Relaxed structures from a DFT study of Ga on Al's site at the threading edge (a-type) dislocation in AlN (P63mc)

They can include metastable forms and reference structures, such as a clean host or a free molecule. Learned potentials proposed many of the starting structures, and made any amorphous part.

The defect in the dipole's cell (Al339GaN340), relaxed in r2SCAN:
680
Lattice="26.4386 0 -0.0002 1.6211 26.9622 -0.0001 0 0 9.9566" pbc="T T T"
Al 23.454 19.015 0.003
Al 20.374 21.892 0.011
N 8.981 9.061 1.821
N 22.191 16.231 1.84
N 18.916 0.211 1.898
N 22.186 0.18 1.898
N 15.621 0.346 1.899
N 25.478 0.262 1.898
N 2.367 0.422 1.897
N 12.298 0.54 1.9
N 5.695 0.587 1.899
N 8.996 0.649 1.9
N 20.568 2.834 1.895
N 23.807 2.846 1.894
N 0.639 2.94 1.896
N 17.322 2.907 1.896
N 3.957 3.103 1.898
N 14.033 3.062 1.899
N 7.322 3.301 1.901
N 10.679 3.28 1.901
N 19.006 5.524 1.892
N 22.189 5.489 1.891
N 25.38 5.532 1.892
N 15.802 5.638 1.897
N 2.166 5.654 1.897
N 12.527 5.844 1.905
N 5.463 5.87 1.906
N 8.984 6.246 1.931
N 20.659 8.192 1.883
N 23.725 8.192 1.882
N 17.613 8.287 1.883
N 26.778 8.289 1.883
N 3.335 8.476 1.88
N 14.625 8.466 1.881
N 11.752 8.739 1.858
N 6.206 8.762 1.856
N 22.192 10.885 1.873
N 19.21 10.956 1.875
N 25.177 10.951 1.875
N 1.682 11.141 1.878
N 16.271 11.144 1.878
N 4.586 11.386 1.872
N 13.368 11.377 1.873
N 7.484 11.627 1.858
N 10.478 11.622 1.858
N 20.717 13.609 1.864
N 23.666 13.601 1.863
N 17.808 13.819 1.875
N 26.58 13.804 1.874
N 3.052 14.041 1.876
N 14.899 14.046 1.877
N 5.982 14.246 1.872
N 11.973 14.246 1.872
N 8.979 14.316 1.87
N 25.051 16.447 1.865
N 19.333 16.475 1.867
N 1.512 16.7 1.878
N 16.435 16.719 1.878
N 4.46 16.89 1.878
N 13.49 16.899 1.878
N 7.465 16.989 1.877
N 10.49 16.991 1.877
N 20.907 19.134 1.853
N 23.483 19.113 1.852
N 26.309 19.318 1.857
N 18.075 19.376 1.875
N 2.84 19.52 1.883
N 15.103 19.542 1.881
N 5.892 19.634 1.883
N 12.058 19.646 1.883
N 8.977 19.677 1.883
N 23.866 21.847 1.889
N 20.392 21.859 1.904
N 17.03 22.09 1.898
N 27.352 22.063 1.882
N 4.157 22.209 1.893
N 13.781 22.246 1.893
N 7.376 22.305 1.891
N 10.576 22.319 1.891
N 22.161 24.479 1.903
N 25.49 24.535 1.903
N 18.841 24.591 1.902
N 2.399 24.72 1.897
N 15.514 24.791 1.898
N 5.705 24.874 1.896
N 12.233 24.928 1.896
N 8.976 24.956 1.896
Al 22.18 20.664 2.37
Al 18.932 2.018 2.474
Al 22.188 1.986 2.474
Al 25.458 2.062 2.475
Al 2.328 2.216 2.476
Al 15.651 2.151 2.475
Al 12.326 2.35 2.475
Al 5.667 2.393 2.475
Al 8.997 2.466 2.475
Al 20.589 4.632 2.476
Al 23.792 4.643 2.477
Al 0.578 4.734 2.478
Al 17.38 4.706 2.477
Al 3.853 4.893 2.48
Al 14.129 4.858 2.479
Al 7.221 5.098 2.497
Al 10.787 5.073 2.502
Al 19.105 7.32 2.48
Al 22.191 7.284 2.479
Al 25.283 7.327 2.48
Al 1.909 7.447 2.482
Al 16.05 7.433 2.482
Al 4.902 7.635 2.484
Al 13.062 7.616 2.484
Al 7.719 7.94 2.493
Al 10.23 7.92 2.489
Al 20.681 9.981 2.478
Al 23.702 9.981 2.478
Al 17.685 10.082 2.479
Al 26.705 10.083 2.479
Al 3.216 10.275 2.478
Al 14.74 10.268 2.478
Al 6.115 10.537 2.474
Al 11.84 10.52 2.474
Al 8.979 10.761 2.472
Al 19.209 12.739 2.476
Al 22.19 12.661 2.474
Al 25.174 12.732 2.476
Al 1.666 12.937 2.476
Al 16.286 12.942 2.476
Al 4.578 13.173 2.476
Al 13.375 13.168 2.475
Al 7.496 13.378 2.478
Al 10.46 13.375 2.477
Al 20.703 15.372 2.472
Al 23.674 15.361 2.471
Al 17.813 15.612 2.474
Al 26.573 15.594 2.474
Al 3.042 15.833 2.476
Al 14.908 15.841 2.476
Al 5.987 16.021 2.478
Al 11.967 16.022 2.478
Al 8.978 16.087 2.478
Al 22.189 17.962 2.451
Al 24.96 18.229 2.465
Al 19.421 18.263 2.466
Al 1.411 18.491 2.479
Al 16.536 18.516 2.476
Al 4.397 18.675 2.477
Al 13.552 18.685 2.476
Al 7.445 18.77 2.476
Al 10.509 18.773 2.476
Al 18.624 21.116 2.45
Ga 25.694 21.089 2.454
Al 2.581 21.292 2.47
Al 15.352 21.319 2.468
Al 5.793 21.416 2.472
Al 12.155 21.43 2.472
Al 8.978 21.462 2.473
Al 23.83 23.642 2.466
Al 20.482 23.659 2.463
Al 27.212 23.835 2.471
Al 17.13 23.88 2.47
Al 4.087 23.996 2.472
Al 13.842 24.038 2.472
Al 7.357 24.095 2.473
Al 10.596 24.11 2.473
Al 22.165 26.297 2.471
Al 25.466 26.347 2.472
Al 18.867 26.402 2.471
Al 2.358 26.511 2.474
Al 15.546 26.594 2.473
Al 5.682 26.669 2.473
Al 12.248 26.732 2.473
Al 8.976 26.757 2.473
N 7.689 7.846 4.344
N 10.263 7.832 4.344
N 8.979 10.731 4.33
N 20.691 15.342 4.347
N 23.685 15.333 4.346
N 22.189 17.903 4.309
N 19.418 18.228 4.347
N 24.967 18.196 4.343
N 18.931 2.037 4.386
N 22.189 2.006 4.385
N 25.46 2.087 4.384
N 2.329 2.245 4.386
N 15.648 2.175 4.387
N 5.671 2.42 4.391
N 12.32 2.376 4.391
N 8.996 2.49 4.392
N 20.591 4.644 4.38
N 17.384 4.718 4.382
N 23.792 4.657 4.38
N 0.575 4.751 4.382
N 3.848 4.914 4.387
N 14.132 4.876 4.387
N 7.233 5.128 4.394
N 10.766 5.108 4.394
N 19.11 7.317 4.372
N 22.192 7.285 4.372
N 25.278 7.327 4.371
N 1.894 7.438 4.37
N 16.064 7.422 4.371
N 4.87 7.61 4.364
N 13.093 7.589 4.365
N 20.679 9.971 4.366
N 23.704 9.972 4.366
N 17.679 10.065 4.367
N 26.71 10.068 4.366
N 14.734 10.246 4.367
N 3.222 10.254 4.366
N 6.119 10.507 4.355
N 11.836 10.491 4.356
N 22.189 12.646 4.358
N 19.196 12.718 4.361
N 25.187 12.713 4.36
N 1.681 12.915 4.365
N 16.271 12.919 4.366
N 13.362 13.146 4.364
N 4.591 13.152 4.364
N 7.504 13.359 4.354
N 10.452 13.354 4.354
N 17.801 15.588 4.361
N 26.585 15.571 4.36
N 3.05 15.816 4.367
N 14.899 15.821 4.367
N 5.993 16.008 4.365
N 11.959 16.007 4.365
N 8.977 16.076 4.363
N 1.396 18.482 4.371
N 16.543 18.499 4.37
N 4.391 18.67 4.373
N 13.554 18.677 4.372
N 7.443 18.769 4.372
N 10.509 18.771 4.372
N 22.179 20.719 4.424
N 18.635 21.122 4.394
N 2.56 21.304 4.389
N 15.363 21.327 4.386
N 5.787 21.428 4.382
N 12.16 21.439 4.381
N 8.978 21.473 4.38
N 20.482 23.686 4.39
N 23.838 23.658 4.392
N 17.13 23.903 4.388
N 27.207 23.856 4.387
N 4.087 24.02 4.385
N 7.358 24.115 4.384
N 10.597 24.129 4.384
N 13.841 24.058 4.385
N 22.166 26.316 4.39
N 18.864 26.426 4.389
N 25.468 26.372 4.388
N 2.359 26.54 4.387
N 15.541 26.62 4.388
N 5.685 26.698 4.387
N 8.978 26.781 4.387
N 12.246 26.755 4.387
N 25.692 21.091 4.454
Al 5.447 5.878 4.939
Al 12.538 5.851 4.94
Al 8.979 6.303 4.862
Al 8.98 9.002 4.942
Al 18.914 0.234 4.963
Al 22.188 0.204 4.962
Al 25.482 0.291 4.962
Al 15.617 0.372 4.962
Al 2.369 0.452 4.963
Al 5.697 0.612 4.961
Al 12.294 0.564 4.961
Al 8.995 0.67 4.96
Al 17.322 2.927 4.962
Al 20.568 2.853 4.962
Al 23.809 2.867 4.962
Al 0.64 2.965 4.961
Al 3.956 3.129 4.959
Al 14.031 3.086 4.959
Al 7.322 3.327 4.953
Al 10.677 3.307 4.953
Al 19.011 5.533 4.961
Al 22.189 5.5 4.962
Al 25.376 5.544 4.961
Al 15.812 5.646 4.957
Al 2.156 5.666 4.956
Al 20.659 8.189 4.965
Al 23.725 8.19 4.964
Al 17.616 8.279 4.965
Al 26.775 8.283 4.965
Al 14.632 8.449 4.965
Al 3.328 8.461 4.965
Al 6.21 8.726 4.956
Al 11.748 8.704 4.956
Al 19.202 10.942 4.967
Al 22.191 10.875 4.966
Al 25.183 10.938 4.966
Al 1.691 11.122 4.965
Al 16.261 11.123 4.965
Al 4.598 11.363 4.964
Al 13.356 11.353 4.964
Al 7.494 11.598 4.962
Al 10.466 11.592 4.962
Al 20.709 13.589 4.966
Al 23.673 13.582 4.966
Al 17.794 13.796 4.964
Al 26.593 13.784 4.964
Al 3.066 14.02 4.965
Al 14.884 14.023 4.965
Al 5.995 14.227 4.966
Al 11.96 14.225 4.966
Al 8.979 14.3 4.964
Al 22.191 16.202 4.96
Al 19.329 16.446 4.962
Al 25.055 16.421 4.961
Al 1.515 16.682 4.967
Al 16.429 16.697 4.967
Al 4.465 16.876 4.969
Al 13.484 16.882 4.968
Al 7.466 16.98 4.968
Al 10.487 16.981 4.968
Al 20.942 19.046 4.979
Al 23.454 19.021 4.98
Al 18.107 19.349 4.973
Al 26.267 19.318 4.984
Al 2.822 19.512 4.973
Al 15.117 19.532 4.971
Al 5.885 19.633 4.97
Al 12.063 19.643 4.969
Al 8.976 19.678 4.968
Al 20.373 21.892 4.991
Al 23.93 21.865 5.004
Al 17.034 22.107 4.968
Al 27.315 22.07 4.98
Al 4.149 22.226 4.968
Al 7.374 22.318 4.966
Al 10.577 22.331 4.966
Al 13.785 22.259 4.966
Al 22.163 24.499 4.965
Al 18.835 24.616 4.965
Al 25.496 24.566 4.964
Al 2.399 24.745 4.965
Al 15.511 24.815 4.964
Al 5.706 24.898 4.964
Al 12.231 24.948 4.963
Al 8.977 24.976 4.963
N 11.752 8.739 6.836
N 6.206 8.762 6.835
N 8.981 9.061 6.8
N 7.484 11.627 6.836
N 10.478 11.622 6.837
N 20.717 13.609 6.842
N 23.666 13.602 6.842
N 8.979 14.316 6.848
N 22.191 16.232 6.818
N 25.052 16.449 6.841
N 19.333 16.475 6.845
N 20.907 19.132 6.833
N 23.483 19.115 6.831
N 18.917 0.21 6.877
N 22.186 0.181 6.876
N 15.622 0.346 6.878
N 25.479 0.262 6.876
N 2.367 0.421 6.875
N 12.298 0.54 6.878
N 5.695 0.587 6.877
N 8.996 0.649 6.879
N 20.568 2.834 6.873
N 23.807 2.846 6.873
N 0.64 2.94 6.874
N 17.322 2.907 6.875
N 3.957 3.102 6.876
N 14.033 3.062 6.877
N 7.322 3.301 6.88
N 10.679 3.28 6.879
N 19.006 5.524 6.871
N 22.189 5.489 6.869
N 25.38 5.532 6.871
N 15.802 5.638 6.875
N 2.166 5.655 6.876
N 12.527 5.844 6.883
N 5.462 5.87 6.884
N 8.984 6.245 6.91
N 20.659 8.192 6.861
N 23.725 8.192 6.861
N 17.613 8.287 6.862
N 26.778 8.289 6.861
N 3.335 8.477 6.858
N 14.625 8.466 6.859
N 22.192 10.886 6.852
N 19.21 10.956 6.853
N 25.176 10.951 6.853
N 1.681 11.141 6.856
N 16.271 11.144 6.856
N 4.585 11.386 6.85
N 13.368 11.377 6.851
N 17.808 13.819 6.853
N 26.579 13.805 6.852
N 3.051 14.042 6.855
N 14.899 14.045 6.855
N 5.982 14.247 6.85
N 11.973 14.246 6.85
N 1.51 16.702 6.855
N 16.435 16.719 6.856
N 4.459 16.891 6.856
N 13.49 16.898 6.856
N 7.464 16.989 6.855
N 10.489 16.991 6.855
N 26.301 19.346 6.86
N 18.075 19.376 6.853
N 2.837 19.52 6.859
N 15.103 19.542 6.859
N 5.89 19.633 6.861
N 12.058 19.646 6.861
N 8.976 19.677 6.861
N 23.92 21.836 6.897
N 20.393 21.858 6.883
N 27.32 22.047 6.883
N 17.031 22.089 6.876
N 4.153 22.209 6.871
N 13.781 22.246 6.871
N 7.375 22.304 6.869
N 10.575 22.319 6.869
N 22.164 24.476 6.881
N 25.492 24.54 6.879
N 18.842 24.59 6.88
N 2.397 24.716 6.875
N 15.515 24.791 6.876
N 5.704 24.873 6.874
N 12.233 24.928 6.875
N 8.976 24.956 6.874
Al 20.704 15.372 7.45
Al 23.675 15.362 7.449
Al 22.189 17.961 7.429
Al 24.959 18.23 7.444
Al 19.42 18.262 7.445
Al 22.18 20.661 7.353
Al 18.624 21.115 7.429
Al 25.716 21.081 7.426
Al 2.574 21.292 7.447
Al 15.352 21.319 7.446
Al 23.838 23.64 7.445
Al 20.484 23.658 7.442
Al 27.209 23.833 7.449
Al 17.131 23.88 7.448
Al 22.167 26.295 7.449
Al 18.868 26.401 7.45
Al 18.932 2.017 7.452
Al 22.188 1.987 7.452
Al 25.458 2.063 7.453
Al 2.328 2.216 7.454
Al 15.651 2.151 7.453
Al 12.326 2.35 7.454
Al 5.667 2.392 7.454
Al 8.997 2.466 7.453
Al 20.589 4.632 7.455
Al 23.792 4.643 7.455
Al 0.579 4.734 7.456
Al 17.38 4.705 7.455
Al 3.853 4.892 7.458
Al 14.129 4.858 7.458
Al 7.221 5.098 7.475
Al 10.787 5.073 7.48
Al 19.105 7.32 7.458
Al 22.191 7.284 7.457
Al 25.283 7.327 7.458
Al 1.909 7.447 7.461
Al 16.05 7.433 7.46
Al 4.902 7.635 7.462
Al 13.062 7.616 7.462
Al 7.719 7.94 7.471
Al 10.23 7.92 7.468
Al 20.681 9.981 7.456
Al 23.702 9.981 7.456
Al 17.685 10.082 7.457
Al 26.705 10.083 7.457
Al 3.216 10.275 7.456
Al 14.74 10.268 7.456
Al 6.115 10.537 7.453
Al 11.84 10.52 7.452
Al 8.979 10.761 7.451
Al 19.209 12.739 7.454
Al 22.19 12.662 7.453
Al 25.174 12.732 7.454
Al 1.665 12.937 7.454
Al 16.286 12.942 7.454
Al 4.577 13.174 7.454
Al 13.375 13.168 7.454
Al 7.496 13.378 7.456
Al 10.46 13.375 7.456
Al 17.813 15.612 7.452
Al 26.572 15.594 7.452
Al 3.04 15.835 7.455
Al 14.908 15.841 7.454
Al 5.986 16.021 7.456
Al 11.966 16.022 7.456
Al 8.977 16.087 7.456
Al 1.405 18.495 7.455
Al 16.536 18.516 7.454
Al 4.394 18.676 7.455
Al 13.551 18.685 7.454
Al 7.444 18.771 7.454
Al 10.509 18.773 7.454
Al 5.791 21.416 7.45
Al 12.155 21.43 7.45
Al 8.977 21.462 7.451
Al 4.086 23.995 7.451
Al 13.842 24.038 7.451
Al 7.356 24.094 7.451
Al 10.596 24.11 7.452
Al 25.467 26.348 7.45
Al 2.357 26.509 7.452
Al 15.546 26.593 7.451
Al 5.682 26.669 7.452
Al 12.248 26.732 7.451
Al 8.976 26.757 7.452
N 19.11 7.317 9.35
N 22.192 7.285 9.35
N 25.278 7.327 9.35
N 1.894 7.438 9.348
N 16.064 7.422 9.349
N 4.87 7.61 9.342
N 13.093 7.589 9.343
N 7.689 7.846 9.322
N 10.263 7.832 9.322
N 20.679 9.971 9.344
N 23.704 9.972 9.344
N 17.679 10.065 9.345
N 26.71 10.068 9.344
N 14.734 10.246 9.345
N 3.222 10.254 9.345
N 6.119 10.507 9.333
N 11.836 10.491 9.335
N 8.978 10.731 9.309
N 22.189 12.646 9.336
N 19.196 12.718 9.339
N 25.187 12.713 9.338
N 1.681 12.915 9.343
N 16.271 12.919 9.344
N 13.362 13.146 9.342
N 4.591 13.152 9.342
N 7.504 13.358 9.332
N 10.452 13.354 9.332
N 20.691 15.342 9.325
N 23.685 15.332 9.324
N 17.801 15.588 9.34
N 26.585 15.571 9.339
N 3.05 15.816 9.345
N 14.899 15.821 9.346
N 5.993 16.008 9.343
N 11.959 16.007 9.343
N 8.977 16.076 9.342
N 22.187 17.901 9.287
N 19.417 18.227 9.325
N 24.963 18.191 9.319
N 1.399 18.48 9.345
N 16.543 18.499 9.348
N 18.931 2.037 9.364
N 22.189 2.006 9.363
N 25.46 2.088 9.363
N 2.33 2.245 9.364
N 15.648 2.175 9.366
N 5.671 2.42 9.369
N 12.32 2.376 9.37
N 8.996 2.49 9.37
N 20.59 4.644 9.358
N 17.384 4.718 9.36
N 23.792 4.657 9.358
N 0.575 4.751 9.36
N 3.848 4.914 9.365
N 14.132 4.876 9.365
N 7.233 5.128 9.372
N 10.766 5.108 9.372
N 4.391 18.67 9.351
N 13.554 18.677 9.351
N 7.443 18.769 9.35
N 10.509 18.771 9.35
N 22.17 20.717 9.394
N 18.635 21.122 9.372
N 25.698 21.09 9.371
N 2.564 21.303 9.363
N 15.362 21.327 9.364
N 5.787 21.428 9.36
N 12.16 21.439 9.36
N 8.978 21.473 9.358
N 20.482 23.686 9.369
N 23.838 23.665 9.369
N 17.13 23.903 9.366
N 27.207 23.861 9.363
N 4.086 24.02 9.364
N 7.358 24.115 9.362
N 10.597 24.129 9.362
N 13.841 24.058 9.364
N 22.166 26.316 9.368
N 18.864 26.426 9.367
N 25.468 26.374 9.367
N 2.359 26.54 9.364
N 15.541 26.62 9.367
N 5.685 26.698 9.365
N 8.978 26.781 9.365
N 12.245 26.755 9.366
Al 8.979 6.303 9.84
Al 18.914 0.234 9.941
Al 22.187 0.205 9.941
Al 25.483 0.291 9.94
Al 15.616 0.372 9.94
Al 2.369 0.452 9.941
Al 5.697 0.612 9.939
Al 12.294 0.565 9.939
Al 8.995 0.67 9.938
Al 17.322 2.927 9.94
Al 20.568 2.853 9.941
Al 23.809 2.867 9.94
Al 0.64 2.965 9.939
Al 3.956 3.129 9.937
Al 14.031 3.086 9.937
Al 7.322 3.327 9.931
Al 10.677 3.307 9.931
Al 19.01 5.533 9.939
Al 22.189 5.5 9.94
Al 25.376 5.544 9.939
Al 15.812 5.646 9.935
Al 2.156 5.666 9.935
Al 5.447 5.878 9.918
Al 12.538 5.851 9.918
Al 20.659 8.189 9.943
Al 23.725 8.19 9.943
Al 17.616 8.279 9.943
Al 26.775 8.283 9.943
Al 14.632 8.449 9.943
Al 3.328 8.461 9.943
Al 6.21 8.726 9.935
Al 11.748 8.704 9.934
Al 8.98 9.002 9.92
Al 19.202 10.942 9.945
Al 22.191 10.875 9.944
Al 25.183 10.938 9.945
Al 1.691 11.122 9.944
Al 16.261 11.123 9.943
Al 4.598 11.363 9.942
Al 13.356 11.353 9.942
Al 7.494 11.598 9.94
Al 10.466 11.592 9.94
Al 20.709 13.589 9.944
Al 23.673 13.582 9.944
Al 17.794 13.796 9.942
Al 26.593 13.783 9.943
Al 3.066 14.02 9.944
Al 14.884 14.023 9.943
Al 5.995 14.227 9.944
Al 11.96 14.225 9.944
Al 8.979 14.3 9.942
Al 22.19 16.201 9.939
Al 19.33 16.446 9.94
Al 25.056 16.42 9.941
Al 1.515 16.682 9.945
Al 16.429 16.697 9.945
Al 4.465 16.876 9.947
Al 13.484 16.882 9.947
Al 7.466 16.98 9.946
Al 10.487 16.981 9.946
Al 26.267 19.322 9.941
Al 15.117 19.532 9.949
Al 5.886 19.633 9.948
Al 12.063 19.643 9.947
Al 8.976 19.678 9.946
Al 23.929 21.862 9.948
Al 17.034 22.107 9.947
Al 27.314 22.068 9.939
Al 4.149 22.225 9.945
Al 7.374 22.318 9.944
Al 10.577 22.331 9.944
Al 13.785 22.259 9.944
Al 22.164 24.5 9.943
Al 18.835 24.616 9.943
Al 25.495 24.567 9.943
Al 2.398 24.745 9.943
Al 15.511 24.815 9.942
Al 5.706 24.898 9.943
Al 12.231 24.948 9.942
Al 8.977 24.976 9.942
Al 20.941 19.048 9.953
Al 18.106 19.35 9.951
Al 2.821 19.512 9.951
